Relaxed surfaces of Hf15N12Bi6Cs (P-31m)

Miller indices refer to the conventional cell with roughly a = 5.6 Å, c = 22.3 Å. A slab's termination, or an adsorbate's site, needn't be the most stable one. Unless it was free, the lattice is the bulk crystal's, which may come from another functional.

A (0001) slab (12 Bi, 2 Cs, 30 Hf and 24 N atoms), relaxed in PBEsol:
68
Lattice="5.5946 0 0 0 9.6901 0 0 0 38.3722" pbc="T T F"
Cs 5.593 0 8.387
Bi 1.883 0 11.612
Bi 4.664 1.631 11.608
Bi 1.865 3.236 11.564
Bi 4.664 4.845 11.562
Bi 1.865 6.455 11.564
Bi 4.664 8.059 11.608
Hf 3.731 0 14.079
Hf 0.936 1.618 14.079
Hf 3.732 3.234 14.071
Hf 0.934 4.845 14.069
Hf 3.732 6.456 14.071
Hf 0.936 8.072 14.079
N 0.003 0 15.339
N 2.8 1.615 15.337
N 0 3.231 15.335
N 2.798 4.845 15.336
N 0 6.459 15.335
N 2.8 8.075 15.337
Hf 1.866 0 16.589
Hf 4.663 1.615 16.588
Hf 1.866 3.23 16.587
Hf 4.664 4.845 16.587
Hf 1.866 6.46 16.587
Hf 4.663 8.075 16.588
N 3.73 0 17.899
N 0.933 1.616 17.898
N 3.73 3.23 17.898
N 0.932 4.845 17.897
N 3.73 6.46 17.898
N 0.933 8.075 17.898
Hf 0.001 0 19.187
Hf 2.797 1.615 19.186
Hf 0 3.23 19.186
Hf 2.796 4.845 19.185
Hf 0 6.46 19.186
Hf 2.797 8.075 19.186
N 1.866 0 20.475
N 4.662 1.615 20.475
N 1.865 3.23 20.474
N 4.662 4.845 20.474
N 1.865 6.461 20.474
N 4.662 8.075 20.475
Hf 3.728 0 21.786
Hf 0.932 1.615 21.785
Hf 3.729 3.23 21.784
Hf 0.931 4.845 21.783
Hf 3.729 6.46 21.784
Hf 0.932 8.075 21.785
N 0 0 23.036
N 2.797 1.614 23.037
N 5.592 3.23 23.035
N 2.795 4.845 23.033
N 5.592 6.461 23.035
N 2.797 8.076 23.037
Hf 1.863 0 24.304
Hf 4.66 1.611 24.301
Hf 1.862 3.227 24.294
Hf 4.661 4.845 24.293
Hf 1.862 6.463 24.294
Hf 4.66 8.079 24.301
Bi 3.728 0 26.81
Bi 0.933 1.609 26.808
Bi 3.728 3.214 26.764
Bi 0.914 4.845 26.76
Bi 3.728 6.476 26.764
Bi 0.933 8.081 26.808
Cs 2.799 4.845 29.985

A (2-1-13) slab (24 Bi, 4 Cs, 60 Hf and 48 N atoms), relaxed in PBEsol with the first 49 atoms held:
136
Lattice="9.6901 0 0 4.8451 23.5389 0 0 0 26.6969" pbc="T T F"
Bi 4.845 11.786 11.505
Bi 8.068 11.79 11.495
Bi 11.312 11.79 11.495
Hf 3.23 14.436 11.51
Hf 6.46 14.436 11.51
Hf 9.69 14.436 11.511
Hf 4.845 22.644 11.648
Hf 8.075 22.643 11.648
Hf 11.306 22.643 11.648
N 6.461 21.087 12.052
N 9.69 21.087 12.053
N 12.919 21.087 12.052
Hf 4.845 19.55 12.464
Hf 8.075 19.55 12.464
Hf 11.305 19.55 12.464
N 6.461 18.012 12.876
N 9.69 18.013 12.874
N 12.919 18.012 12.876
Hf 4.845 16.456 13.28
Hf 8.075 16.456 13.279
Hf 11.306 16.456 13.279
Hf 1.615 1.125 13.417
Hf 4.845 1.125 13.417
Hf 8.075 1.125 13.417
Bi 3.223 3.771 13.433
Bi 6.467 3.771 13.433
Bi 9.69 3.775 13.422
N 3.23 14.954 13.704
N 6.46 14.954 13.704
N 9.69 14.956 13.705
Cs 4.845 7.282 13.771
N 4.845 23.146 13.836
N 8.075 23.148 13.837
N 11.305 23.148 13.837
Bi 3.223 10.793 14.108
Bi 6.467 10.793 14.108
Bi 9.69 10.789 14.119
Hf 4.845 13.439 14.124
Hf 8.075 13.439 14.124
Hf 11.305 13.439 14.124
Hf 6.461 21.646 14.262
Hf 9.69 21.646 14.261
Hf 12.92 21.646 14.262
N 4.845 20.09 14.667
N 8.074 20.09 14.665
N 11.306 20.09 14.665
Hf 6.46 18.553 15.077
Hf 9.69 18.553 15.077
Hf 12.92 18.553 15.077
Bi 3.15 4.316 6.077
Bi 6.54 4.316 6.077
Bi 9.69 5.205 7.322
Hf 4.845 2.616 7.866
Cs 4.845 9.568 7.986
Hf 1.644 2.804 8.163
Hf 8.046 2.804 8.163
N 9.69 1.448 8.546
Bi 3.223 13.009 8.514
Bi 6.467 13.009 8.514
N 3.222 1.392 8.581
N 6.468 1.392 8.581
Bi 9.69 12.944 8.593
N 6.464 16.746 8.681
N 9.69 16.735 8.678
N 12.916 16.746 8.681
Hf 4.845 15.569 8.91
Hf 8.074 15.556 8.914
Hf 11.306 15.556 8.914
Hf 1.609 0.007 9.195
Hf 8.081 0.007 9.195
Hf 9.69 23.515 9.185
N 4.845 21.981 9.427
N 8.073 21.985 9.443
N 11.307 21.985 9.443
Bi 4.845 4.67 9.911
Cs 9.69 8.378 10.008
Hf 9.69 20.542 9.994
Hf 6.459 20.558 9.987
Hf 12.921 20.558 9.987
N 4.845 19.066 10.314
N 8.075 19.063 10.306
N 11.306 19.063 10.306
Bi 1.654 4.741 10.471
Bi 8.037 4.741 10.471
Hf 6.461 17.535 10.607
Hf 9.69 17.528 10.607
Hf 12.919 17.535 10.607
Hf 3.257 2.115 10.772
Hf 6.433 2.115 10.772
Hf 9.69 2.104 10.833
N 4.845 15.96 11.062
N 8.074 15.959 11.065
N 11.307 15.959 11.065
N 4.845 0.614 11.24
N 1.628 0.628 11.252
N 8.062 0.628 11.252
N 4.845 17.024 15.458
N 8.076 17.027 15.459
N 11.304 17.027 15.459
Hf 3.23 15.46 15.863
Hf 6.46 15.46 15.863
Hf 9.69 15.459 15.862
Hf 4.845 23.517 16.017
Hf 8.082 23.528 16.01
Hf 11.298 23.528 16.01
N 4.845 13.947 16.267
N 8.074 13.946 16.268
N 11.306 13.946 16.268
Bi 4.845 2.513 16.355
Bi 1.615 2.438 16.494
Bi 8.075 2.438 16.494
N 6.459 22.11 16.483
N 9.69 22.117 16.499
N 12.921 22.11 16.483
Cs 9.69 6.315 16.63
Hf 4.845 20.565 16.742
Hf 8.079 20.568 16.743
Hf 11.301 20.568 16.743
Hf 3.232 12.517 16.792
Hf 6.458 12.517 16.792
Hf 9.69 12.524 16.796
Bi 4.845 9.966 17.226
Bi 8.074 9.996 17.301
Bi 11.306 9.996 17.301
N 6.461 19.138 17.329
N 9.69 19.135 17.334
N 12.919 19.138 17.329
Hf 4.845 17.606 17.52
Hf 8.076 17.609 17.521
Hf 11.305 17.609 17.521
N 6.46 16.135 18.085
N 9.69 16.135 18.085
N 12.92 16.135 18.085
Hf 4.845 14.661 18.314
Hf 8.075 14.664 18.315
Hf 11.305 14.664 18.315

A (0001) slab (6 Bi, 1 Cs, 15 Hf and 12 N atoms), relaxed in PBEsol with the first 21 atoms held:
34
Lattice="5.5946 0 0 -2.7973 4.8451 0 0 0 34.9715" pbc="T T F"
Hf 3.73 0 14.068
Hf 0.932 1.615 14.068
Hf -1.865 3.23 14.068
N 0 0 15.337
N 2.797 1.615 15.334
N 0 3.23 15.334
Hf 1.865 0 16.587
Hf -0.933 1.616 16.587
Hf 1.865 3.229 16.587
N 3.729 0 17.896
N 0.933 1.616 17.896
N -1.864 3.229 17.896
Hf 0 0 19.186
Hf 2.797 1.615 19.186
Hf 0 3.23 19.186
N 1.866 0 20.476
N -0.933 1.616 20.476
N 1.864 3.229 20.476
Hf 3.729 0 21.786
Hf 0.933 1.616 21.786
Hf -1.865 3.229 21.786
Cs 0 0 8.241
Bi 1.875 0 11.586
Bi -0.937 1.624 11.586
Bi 1.86 3.221 11.586
N 0 0 23.045
N 2.797 1.615 23.045
N 0 3.23 23.045
Hf 1.865 0 24.303
Hf -0.933 1.615 24.303
Hf 1.865 3.23 24.303
Bi 3.73 0 26.801
Bi 0.932 1.615 26.801
Bi -1.865 3.23 26.801

A (2-1-13) slab (24 Bi, 4 Cs, 60 Hf and 48 N atoms), relaxed in PBEsol with the first 62 atoms held:
136
Lattice="9.6901 0 0 4.8451 23.5389 0 0 0 26.4234" pbc="T T F"
N 4.845 21.005 11.214
N 8.074 21.004 11.215
N 11.306 21.004 11.215
Hf 6.461 19.448 11.619
Hf 9.69 19.448 11.62
Hf 12.92 19.448 11.619
Hf 3.23 4.117 11.757
Hf 6.46 4.117 11.757
Hf 9.69 4.117 11.757
Bi 1.622 6.763 11.773
Bi 4.845 6.767 11.762
Bi 8.068 6.763 11.773
N 4.845 17.948 12.045
N 8.075 17.946 12.044
N 11.305 17.946 12.044
Cs 9.69 10.274 12.11
N 1.615 2.601 12.177
N 4.845 2.599 12.176
N 8.075 2.601 12.177
Bi 8.068 13.785 12.448
Bi 11.312 13.785 12.448
Bi 4.845 13.78 12.459
Hf 6.46 16.431 12.464
Hf 9.69 16.43 12.464
Hf 12.92 16.431 12.464
Hf 3.229 1.099 12.602
Hf 6.461 1.099 12.602
Hf 9.69 1.099 12.601
N 6.461 23.082 13.005
N 9.69 23.081 13.006
N 12.919 23.082 13.005
Hf 4.845 21.544 13.417
Hf 8.075 21.544 13.417
Hf 11.305 21.544 13.417
N 6.461 20.007 13.829
N 9.69 20.007 13.828
N 12.919 20.007 13.829
Hf 4.845 18.451 14.233
Hf 8.075 18.451 14.232
Hf 11.306 18.451 14.232
Hf 1.615 3.119 14.37
Hf 4.845 3.119 14.37
Hf 8.075 3.119 14.37
Bi 3.223 5.765 14.386
Bi 6.467 5.765 14.386
Bi 9.69 5.769 14.375
Cs 4.845 9.276 14.724
N 6.46 16.948 14.657
N 12.92 16.948 14.657
N 9.69 16.951 14.658
N 3.23 1.604 14.79
N 6.46 1.604 14.79
N 9.69 1.602 14.789
Bi 3.223 12.787 15.061
Bi 6.467 12.787 15.061
Bi 9.69 12.783 15.072
Hf 4.845 15.433 15.077
Hf 8.075 15.433 15.077
Hf 11.305 15.433 15.077
Hf 1.616 0.102 15.215
Hf 4.845 0.102 15.214
Hf 8.075 0.102 15.215
Bi 3.223 7.35 8.298
Bi 6.467 7.35 8.298
Bi 9.69 7.384 8.354
Hf 4.845 23.389 8.405
Hf 8.076 23.391 8.405
Hf 11.305 23.391 8.405
N 6.46 21.945 8.567
N 9.69 21.946 8.568
N 12.92 21.945 8.567
Cs 4.845 10.985 8.943
Hf 4.845 20.494 9.157
Hf 8.077 20.497 9.154
Hf 11.303 20.497 9.154
Hf 1.611 4.984 9.268
Hf 4.845 4.983 9.271
Hf 8.079 4.984 9.268
N 6.461 18.948 9.383
N 9.69 18.946 9.377
N 12.92 18.948 9.383
N 3.23 3.573 9.52
N 6.46 3.573 9.52
N 9.69 3.568 9.515
Bi 9.69 15.043 9.531
Bi 3.23 15.062 9.501
Bi 6.46 15.062 9.501
Hf 4.845 17.566 9.878
Hf 8.08 17.564 9.878
Hf 11.3 17.564 9.878
Hf 1.615 2.107 10.011
Hf 4.845 2.108 10.012
Hf 8.075 2.107 10.011
N 3.23 0.532 10.439
N 6.46 0.532 10.439
N 9.69 0.534 10.437
Hf 6.458 22.555 10.83
Hf 9.69 22.553 10.829
Hf 12.923 22.555 10.83
N 4.845 22.045 15.621
N 8.074 22.045 15.621
N 11.306 22.045 15.621
Hf 6.458 20.461 16.162
Hf 9.69 20.466 16.157
Hf 12.922 20.461 16.162
N 4.845 18.988 16.408
N 8.076 18.986 16.406
N 11.304 18.986 16.406
Hf 6.461 17.454 16.727
Hf 9.69 17.451 16.724
Hf 12.92 17.454 16.727
Hf 3.23 2.048 16.921
Hf 6.46 2.048 16.921
Hf 9.69 2.049 16.919
Bi 1.614 4.552 17.317
Bi 4.845 4.554 17.314
Bi 8.076 4.552 17.317
N 4.845 16.01 17.343
N 8.088 16.02 17.273
N 11.292 16.02 17.273
N 1.615 0.668 17.413
N 4.845 0.669 17.413
N 8.075 0.668 17.413
Hf 3.217 14.606 17.584
Hf 6.473 14.606 17.584
Hf 9.69 14.582 17.607
Hf 4.845 22.592 17.691
Hf 8.075 22.591 17.691
Hf 11.306 22.591 17.691
N 6.46 21.357 17.992
N 9.69 21.357 17.99
N 12.92 21.357 17.992
Cs 9.69 10.067 18.12
Bi 4.845 12.136 18.261
Bi 7.965 13.052 19.59
Bi 11.415 13.052 19.59

A (2-1-12) slab (24 Bi, 4 Cs, 60 Hf and 48 N atoms), relaxed in PBEsol with the first 49 atoms held:
136
Lattice="9.6901 0 0 0 22.6926 0 0 0 26.9349" pbc="T T F"
N 1.616 19.834 11.556
N 4.845 19.834 11.555
N 8.074 19.834 11.556
N 0 2.351 11.919
N 3.23 2.354 11.92
N 6.46 2.354 11.92
Hf 0 18.334 12.137
Hf 3.229 18.334 12.136
Hf 6.461 18.334 12.136
Hf 1.616 0.91 12.515
Hf 4.845 0.91 12.514
Hf 8.075 0.91 12.515
N 1.615 16.891 12.731
N 4.845 16.893 12.732
N 8.075 16.891 12.731
N 0 22.103 13.096
N 3.229 22.104 13.095
N 6.461 22.104 13.095
Hf 0 15.434 13.323
Hf 3.23 15.434 13.323
Hf 6.46 15.434 13.323
Bi 1.622 12.804 13.612
Bi 4.845 12.801 13.623
Bi 8.068 12.804 13.612
Bi 1.622 5.751 13.75
Bi 4.845 5.754 13.739
Bi 8.068 5.751 13.75
Cs 0 9.277 13.681
Hf 1.615 20.624 13.681
Hf 4.845 20.624 13.681
Hf 8.075 20.624 13.681
Hf 0 3.121 14.039
Hf 3.23 3.121 14.039
Hf 6.46 3.121 14.039
N 0 19.144 14.266
N 3.229 19.144 14.267
N 6.461 19.144 14.267
N 1.615 1.664 14.631
N 4.845 1.661 14.63
N 8.075 1.664 14.631
Hf 1.616 17.645 14.847
Hf 4.845 17.645 14.848
Hf 8.075 17.645 14.847
Hf 0 0.221 15.225
Hf 3.229 0.22 15.226
Hf 6.461 0.22 15.226
N 0 16.204 15.443
N 3.23 16.201 15.442
N 6.46 16.201 15.442
Cs 0 14.3 4.989
Bi 4.845 5.453 6.337
Bi 1.55 16.812 7.233
Bi 8.14 16.812 7.233
Bi 1.831 6.51 7.45
Bi 7.859 6.51 7.45
Cs 4.845 8.996 8.064
Bi 4.845 14.559 8.166
Hf 1.619 21.856 8.485
Hf 4.845 21.856 8.493
Hf 8.071 21.856 8.485
Hf 3.255 4.176 8.562
Hf 6.435 4.176 8.562
Hf 0 4.37 8.733
Bi 0 14.48 8.697
N 0 20.463 8.847
N 3.23 20.457 8.823
N 6.46 20.457 8.823
N 4.845 2.915 9.215
N 1.605 2.974 9.165
N 8.085 2.974 9.165
Hf 1.617 19.014 9.462
Hf 8.073 19.014 9.462
Hf 4.845 19.064 9.558
Hf 0 1.592 9.835
Hf 3.215 1.554 9.866
Hf 6.475 1.554 9.866
N 0 17.641 10.115
N 3.27 17.582 10.079
N 6.42 17.582 10.079
N 1.604 0.071 10.44
N 4.845 0.069 10.445
N 8.086 0.071 10.44
Hf 1.607 16.245 10.528
Hf 8.083 16.245 10.528
Bi 3.214 6.4 10.565
Bi 6.476 6.4 10.565
Bi 2.998 13.619 10.556
Bi 6.692 13.619 10.556
Hf 4.845 16.218 10.568
Bi 0 6.473 10.813
Hf 0 21.308 11
Hf 3.221 21.306 11
Hf 6.469 21.306 11
Hf 4.845 3.818 11.313
Hf 1.614 3.815 11.351
Hf 8.076 3.815 11.351
N 1.614 21.39 15.816
N 4.845 21.387 15.808
N 8.076 21.39 15.816
Hf 4.845 14.723 16.042
Hf 1.612 14.716 16.051
Hf 8.078 14.716 16.051
Hf 0 19.879 16.506
Hf 3.23 19.874 16.508
Hf 6.46 19.874 16.508
Cs 4.845 8.481 16.611
Hf 1.609 2.346 16.706
Hf 4.845 2.339 16.705
Hf 8.081 2.346 16.706
Bi 0 4.877 16.824
Bi 3.223 4.854 16.835
Bi 6.467 4.854 16.835
Bi 3.224 12.118 16.85
Bi 6.466 12.118 16.85
N 1.617 18.448 16.932
N 4.845 18.443 16.934
N 8.073 18.448 16.932
Bi 0 12.117 17.021
N 0 1.035 17.338
N 3.23 1.038 17.342
N 6.46 1.038 17.342
Hf 0 16.991 17.433
Hf 3.229 16.98 17.432
Hf 6.461 16.98 17.432
Hf 1.616 22.147 17.812
Hf 4.845 22.148 17.811
Hf 8.074 22.147 17.812
N 4.845 15.643 18.22
N 1.619 15.665 18.237
N 8.071 15.665 18.237
N 0 20.964 18.248
N 3.232 20.962 18.245
N 6.458 20.962 18.245
Hf 3.228 14.333 18.683
Hf 6.462 14.333 18.683
Hf 0 14.387 18.73

A (2-1-12) slab (24 Bi, 4 Cs, 60 Hf and 48 N atoms), relaxed in PBEsol with the first 56 atoms held:
136
Lattice="9.6901 0 0 0 22.6926 0 0 0 26.8469" pbc="T T F"
N 0 22.103 11.483
N 3.229 22.104 11.482
N 6.461 22.104 11.482
Hf 0 15.434 11.71
Hf 3.23 15.434 11.71
Hf 6.46 15.434 11.71
Bi 1.622 12.804 11.999
Bi 4.845 12.801 12.01
Bi 8.068 12.804 11.999
Bi 1.622 5.751 12.137
Bi 4.845 5.754 12.126
Bi 8.068 5.751 12.137
Cs 0 9.277 12.068
Hf 1.615 20.624 12.068
Hf 4.845 20.624 12.068
Hf 8.075 20.624 12.068
Hf 0 3.121 12.426
Hf 3.23 3.121 12.426
Hf 6.46 3.121 12.426
N 0 19.144 12.653
N 3.229 19.144 12.654
N 6.461 19.144 12.654
N 1.615 1.664 13.018
N 4.845 1.661 13.017
N 8.075 1.664 13.018
Hf 1.616 17.645 13.234
Hf 4.845 17.645 13.235
Hf 8.075 17.645 13.234
Hf 0 0.221 13.612
Hf 3.229 0.22 13.613
Hf 6.461 0.22 13.613
N 0 16.204 13.83
N 3.23 16.201 13.829
N 6.46 16.201 13.829
N 1.616 21.414 14.193
N 4.845 21.414 14.194
N 8.074 21.414 14.193
Hf 1.615 14.744 14.421
Hf 4.845 14.744 14.421
Hf 8.075 14.744 14.421
Bi 0 12.111 14.721
Bi 3.223 12.114 14.71
Bi 6.467 12.114 14.71
Bi 0 5.064 14.837
Bi 3.223 5.061 14.848
Bi 6.467 5.061 14.848
Cs 4.845 8.588 14.779
Hf 0 19.934 14.779
Hf 3.23 19.934 14.779
Hf 6.46 19.934 14.779
Hf 1.615 2.431 15.137
Hf 4.845 2.431 15.137
Hf 8.075 2.431 15.137
N 1.616 18.454 15.365
N 4.845 18.455 15.364
N 8.074 18.454 15.365
Hf 0 1.47 8.394
Hf 3.23 1.468 8.393
Hf 6.46 1.468 8.393
N 0 17.385 8.639
N 3.229 17.388 8.641
N 6.461 17.388 8.641
N 1.615 0.041 8.784
N 4.845 0.04 8.783
N 8.075 0.041 8.784
Bi 3.231 6.167 8.779
Bi 6.459 6.167 8.779
Cs 4.845 9.859 8.76
Bi 0 6.233 8.92
Bi 3.226 13.647 8.936
Bi 6.464 13.647 8.936
Bi 0 13.622 8.985
Hf 1.614 16.246 9.005
Hf 4.845 16.25 9.003
Hf 8.076 16.246 9.005
Hf 0 21.338 9.512
Hf 3.23 21.338 9.512
Hf 6.46 21.338 9.512
Hf 1.614 3.772 9.678
Hf 4.845 3.77 9.676
Hf 8.076 3.772 9.678
N 1.615 19.888 9.959
N 4.845 19.888 9.96
N 8.075 19.888 9.959
N 0 2.395 10.347
N 3.229 2.398 10.346
N 6.461 2.398 10.346
Hf 0 18.419 10.454
Hf 3.229 18.421 10.452
Hf 6.461 18.421 10.452
Hf 1.615 0.949 10.924
Hf 4.845 0.95 10.922
Hf 8.075 0.949 10.924
N 1.616 16.904 11.089
N 4.845 16.904 11.088
N 8.074 16.904 11.089
N 0 0.961 15.759
N 3.229 0.961 15.758
N 6.461 0.961 15.758
Hf 0 16.916 15.925
Hf 3.23 16.916 15.923
Hf 6.461 16.916 15.923
Hf 1.616 22.137 16.395
Hf 4.845 22.138 16.393
Hf 8.075 22.137 16.395
N 1.616 15.467 16.501
N 4.845 15.47 16.5
N 8.074 15.467 16.501
N 0 20.67 16.886
N 3.23 20.67 16.887
N 6.46 20.67 16.887
Hf 0 14.095 17.171
Hf 3.231 14.093 17.169
Hf 6.459 14.093 17.169
Hf 1.615 19.22 17.335
Hf 4.845 19.22 17.335
Hf 8.075 19.22 17.335
Hf 0 1.615 17.843
Hf 3.231 1.62 17.842
Hf 6.459 1.62 17.842
Bi 1.619 4.218 17.911
Bi 4.845 4.243 17.862
Bi 8.071 4.218 17.911
Bi 4.845 11.632 17.927
Cs 0 8.007 18.087
Bi 1.614 11.698 18.068
Bi 8.076 11.698 18.068
N 0 17.825 18.064
N 3.23 17.824 18.063
N 6.46 17.824 18.063
N 1.616 0.477 18.206
N 4.845 0.48 18.208
N 8.074 0.477 18.206
Hf 1.615 16.397 18.454
Hf 4.845 16.396 18.453
Hf 8.076 16.397 18.454
